Relaxed structures from a DFT study of CH2CH2I adsorbed on Ir(111)

They can include metastable forms and reference structures, such as a clean host or a free molecule. Learned potentials proposed many of the starting structures, and made any amorphous part.

A slab (C2H4IIr96), relaxed in rev-vdW-DF2 with the first 64 atoms held:
103
Lattice="10.9144 0 0 -5.4572 9.4522 0 0 0 27.5" pbc="T T F"
Ir 1.364 0.788 6
Ir 4.093 0.788 6
Ir 6.822 0.788 6
Ir 9.55 0.788 6
Ir 0 3.151 6
Ir 2.729 3.151 6
Ir 5.457 3.151 6
Ir 8.186 3.151 6
Ir -1.364 5.514 6
Ir 1.364 5.514 6
Ir 4.093 5.514 6
Ir 6.822 5.514 6
Ir -2.729 7.877 6
Ir 0 7.877 6
Ir 2.729 7.877 6
Ir 5.457 7.877 6
Ir 0 0 8.228
Ir 2.729 0 8.228
Ir 5.457 0 8.228
Ir 8.186 0 8.228
Ir -1.364 2.363 8.228
Ir 1.364 2.363 8.228
Ir 4.093 2.363 8.228
Ir 6.822 2.363 8.228
Ir -2.729 4.726 8.228
Ir 0 4.726 8.228
Ir 2.729 4.726 8.228
Ir 5.457 4.726 8.228
Ir -4.093 7.089 8.228
Ir -1.364 7.089 8.228
Ir 1.364 7.089 8.228
Ir 4.093 7.089 8.228
Ir 0 1.575 10.456
Ir 2.729 1.575 10.456
Ir 5.457 1.575 10.456
Ir 8.186 1.575 10.456
Ir -1.364 3.938 10.456
Ir 1.364 3.938 10.456
Ir 4.093 3.938 10.456
Ir 6.822 3.938 10.456
Ir -2.729 6.301 10.456
Ir 0 6.301 10.456
Ir 2.729 6.301 10.456
Ir 5.457 6.301 10.456
Ir -4.093 8.665 10.456
Ir -1.364 8.665 10.456
Ir 1.364 8.665 10.456
Ir 4.093 8.665 10.456
Ir 1.364 0.788 12.684
Ir 4.093 0.788 12.684
Ir 6.822 0.788 12.684
Ir 9.55 0.788 12.684
Ir 0 3.151 12.684
Ir 2.729 3.151 12.684
Ir 5.457 3.151 12.684
Ir 8.186 3.151 12.684
Ir -1.364 5.514 12.684
Ir 1.364 5.514 12.684
Ir 4.093 5.514 12.684
Ir 6.822 5.514 12.684
Ir -2.729 7.877 12.684
Ir 0 7.877 12.684
Ir 2.729 7.877 12.684
Ir 5.457 7.877 12.684
Ir -1.357 2.37 14.901
Ir 1.368 2.365 14.899
Ir 4.097 2.361 14.897
Ir 6.83 2.364 14.897
Ir -2.717 4.736 14.918
Ir 0.003 4.742 14.92
Ir 2.727 4.725 14.894
Ir 5.467 4.726 14.896
Ir -4.079 7.084 14.919
Ir -1.355 7.075 14.94
Ir 1.355 7.079 14.917
Ir 4.096 7.087 14.9
Ir -5.451 9.448 14.897
Ir -2.722 9.441 14.9
Ir 0.004 9.441 14.893
Ir 2.73 9.444 14.896
Ir 0.011 1.567 17.081
Ir 2.744 1.57 17.082
Ir 5.469 1.57 17.08
Ir 8.199 1.566 17.084
Ir -1.347 3.902 17.075
Ir 1.388 3.916 17.075
Ir 4.103 3.93 17.082
Ir 6.819 3.909 17.074
Ir -2.731 6.293 17.145
Ir 2.758 6.291 17.071
Ir 5.443 6.292 17.079
Ir -4.093 8.685 17.078
Ir -1.348 8.69 17.073
Ir 1.38 8.677 17.074
Ir 4.102 8.661 17.079
Ir 0.041 6.296 17.222
C 0.206 6.261 19.348
H 1.187 6.718 19.582
H 0.253 5.21 19.672
I -2.853 6.25 19.789
H -0.901 8.083 19.877
C -0.808 7.022 20.15
H -0.695 6.904 21.238

A slab (C2H4IIr96), relaxed in rev-vdW-DF2 with the first 64 atoms held:
103
Lattice="10.9144 0 0 -5.4572 9.4522 0 0 0 27.5" pbc="T T F"
Ir 1.364 0.788 6
Ir 4.093 0.788 6
Ir 6.822 0.788 6
Ir 9.55 0.788 6
Ir 0 3.151 6
Ir 2.729 3.151 6
Ir 5.457 3.151 6
Ir 8.186 3.151 6
Ir -1.364 5.514 6
Ir 1.364 5.514 6
Ir 4.093 5.514 6
Ir 6.822 5.514 6
Ir -2.729 7.877 6
Ir 0 7.877 6
Ir 2.729 7.877 6
Ir 5.457 7.877 6
Ir 0 0 8.228
Ir 2.729 0 8.228
Ir 5.457 0 8.228
Ir 8.186 0 8.228
Ir -1.364 2.363 8.228
Ir 1.364 2.363 8.228
Ir 4.093 2.363 8.228
Ir 6.822 2.363 8.228
Ir -2.729 4.726 8.228
Ir 0 4.726 8.228
Ir 2.729 4.726 8.228
Ir 5.457 4.726 8.228
Ir -4.093 7.089 8.228
Ir -1.364 7.089 8.228
Ir 1.364 7.089 8.228
Ir 4.093 7.089 8.228
Ir 0 1.575 10.456
Ir 2.729 1.575 10.456
Ir 5.457 1.575 10.456
Ir 8.186 1.575 10.456
Ir -1.364 3.938 10.456
Ir 1.364 3.938 10.456
Ir 4.093 3.938 10.456
Ir 6.822 3.938 10.456
Ir -2.729 6.301 10.456
Ir 0 6.301 10.456
Ir 2.729 6.301 10.456
Ir 5.457 6.301 10.456
Ir -4.093 8.665 10.456
Ir -1.364 8.665 10.456
Ir 1.364 8.665 10.456
Ir 4.093 8.665 10.456
Ir 1.364 0.788 12.684
Ir 4.093 0.788 12.684
Ir 6.822 0.788 12.684
Ir 9.55 0.788 12.684
Ir 0 3.151 12.684
Ir 2.729 3.151 12.684
Ir 5.457 3.151 12.684
Ir 8.186 3.151 12.684
Ir -1.364 5.514 12.684
Ir 1.364 5.514 12.684
Ir 4.093 5.514 12.684
Ir 6.822 5.514 12.684
Ir -2.729 7.877 12.684
Ir 0 7.877 12.684
Ir 2.729 7.877 12.684
Ir 5.457 7.877 12.684
Ir 2.733 0.011 14.916
Ir 5.458 0.022 14.927
Ir 8.188 0 14.899
Ir -1.36 2.364 14.898
Ir 1.377 2.356 14.91
Ir 4.084 2.351 14.936
Ir 6.822 2.364 14.899
Ir 0.011 4.724 14.898
Ir 2.754 4.707 14.931
Ir 5.461 4.713 14.908
Ir 8.186 4.721 14.891
Ir -4.087 7.088 14.895
Ir -1.36 7.096 14.895
Ir 1.368 7.088 14.897
Ir 4.099 7.083 14.896
Ir -5.45 9.45 14.892
Ir 5.492 1.529 17.112
Ir -0.014 1.566 17.068
Ir 8.224 1.559 17.076
Ir -1.35 3.938 17.079
Ir 1.345 3.952 17.075
Ir 4.066 3.964 17.129
Ir 6.881 3.962 17.084
Ir -2.714 6.3 17.077
Ir 0.003 6.301 17.082
Ir 2.732 6.311 17.082
Ir 5.47 6.317 17.082
Ir -4.095 8.641 17.069
Ir -1.352 8.637 17.082
Ir 1.384 8.645 17.084
Ir 4.103 8.653 17.082
Ir 2.694 1.545 17.208
C 2.45 1.597 19.34
I 5.251 2.972 19.38
H 1.829 0.703 19.543
H 1.852 2.485 19.595
H 4.217 0.564 20.123
C 3.658 1.505 20.19
H 3.543 1.858 21.225

A slab (C2H4IIr96), relaxed in rev-vdW-DF2 with the first 64 atoms held:
103
Lattice="10.9144 0 0 -5.4572 9.4522 0 0 0 27.5" pbc="T T F"
Ir 1.364 0.788 6
Ir 4.093 0.788 6
Ir 6.822 0.788 6
Ir 9.55 0.788 6
Ir 0 3.151 6
Ir 2.729 3.151 6
Ir 5.457 3.151 6
Ir 8.186 3.151 6
Ir -1.364 5.514 6
Ir 1.364 5.514 6
Ir 4.093 5.514 6
Ir 6.822 5.514 6
Ir -2.729 7.877 6
Ir 0 7.877 6
Ir 2.729 7.877 6
Ir 5.457 7.877 6
Ir 0 0 8.228
Ir 2.729 0 8.228
Ir 5.457 0 8.228
Ir 8.186 0 8.228
Ir -1.364 2.363 8.228
Ir 1.364 2.363 8.228
Ir 4.093 2.363 8.228
Ir 6.822 2.363 8.228
Ir -2.729 4.726 8.228
Ir 0 4.726 8.228
Ir 2.729 4.726 8.228
Ir 5.457 4.726 8.228
Ir -4.093 7.089 8.228
Ir -1.364 7.089 8.228
Ir 1.364 7.089 8.228
Ir 4.093 7.089 8.228
Ir 0 1.575 10.456
Ir 2.729 1.575 10.456
Ir 5.457 1.575 10.456
Ir 8.186 1.575 10.456
Ir -1.364 3.938 10.456
Ir 1.364 3.938 10.456
Ir 4.093 3.938 10.456
Ir 6.822 3.938 10.456
Ir -2.729 6.301 10.456
Ir 0 6.301 10.456
Ir 2.729 6.301 10.456
Ir 5.457 6.301 10.456
Ir -4.093 8.665 10.456
Ir -1.364 8.665 10.456
Ir 1.364 8.665 10.456
Ir 4.093 8.665 10.456
Ir 1.364 0.788 12.684
Ir 4.093 0.788 12.684
Ir 6.822 0.788 12.684
Ir 9.55 0.788 12.684
Ir 0 3.151 12.684
Ir 2.729 3.151 12.684
Ir 5.457 3.151 12.684
Ir 8.186 3.151 12.684
Ir -1.364 5.514 12.684
Ir 1.364 5.514 12.684
Ir 4.093 5.514 12.684
Ir 6.822 5.514 12.684
Ir -2.729 7.877 12.684
Ir 0 7.877 12.684
Ir 2.729 7.877 12.684
Ir 5.457 7.877 12.684
Ir 8.199 0.003 14.908
Ir 10.914 -0.001 14.899
Ir -1.359 2.376 14.936
Ir 1.346 2.351 14.927
Ir 4.096 2.36 14.897
Ir 6.851 2.35 14.931
Ir -2.716 4.719 14.91
Ir -0.007 4.716 14.916
Ir 2.725 4.718 14.895
Ir 5.465 4.718 14.898
Ir -4.091 7.085 14.898
Ir -1.359 7.083 14.892
Ir 1.368 7.084 14.895
Ir 4.097 7.091 14.891
Ir 0.008 9.449 14.896
Ir -2.727 9.45 14.899
Ir 0.058 1.568 17.111
Ir 2.756 1.568 17.084
Ir 5.451 1.567 17.082
Ir 8.15 1.585 17.13
Ir 1.394 3.941 17.082
Ir 4.095 3.936 17.082
Ir 6.801 3.948 17.075
Ir -2.727 6.318 17.069
Ir 0.019 6.314 17.069
Ir 2.737 6.289 17.077
Ir 5.465 6.288 17.079
Ir -4.06 8.639 17.076
Ir 1.357 8.645 17.082
Ir 4.103 8.601 17.084
Ir -1.35 8.661 17.081
Ir -1.356 3.983 17.208
C -1.522 4.166 19.34
I 9.602 1.055 19.38
H -1.06 5.151 19.546
H 8.325 4.236 19.594
H 0.259 3.151 20.117
C -0.836 3.165 20.188
H -1.194 3.091 21.225
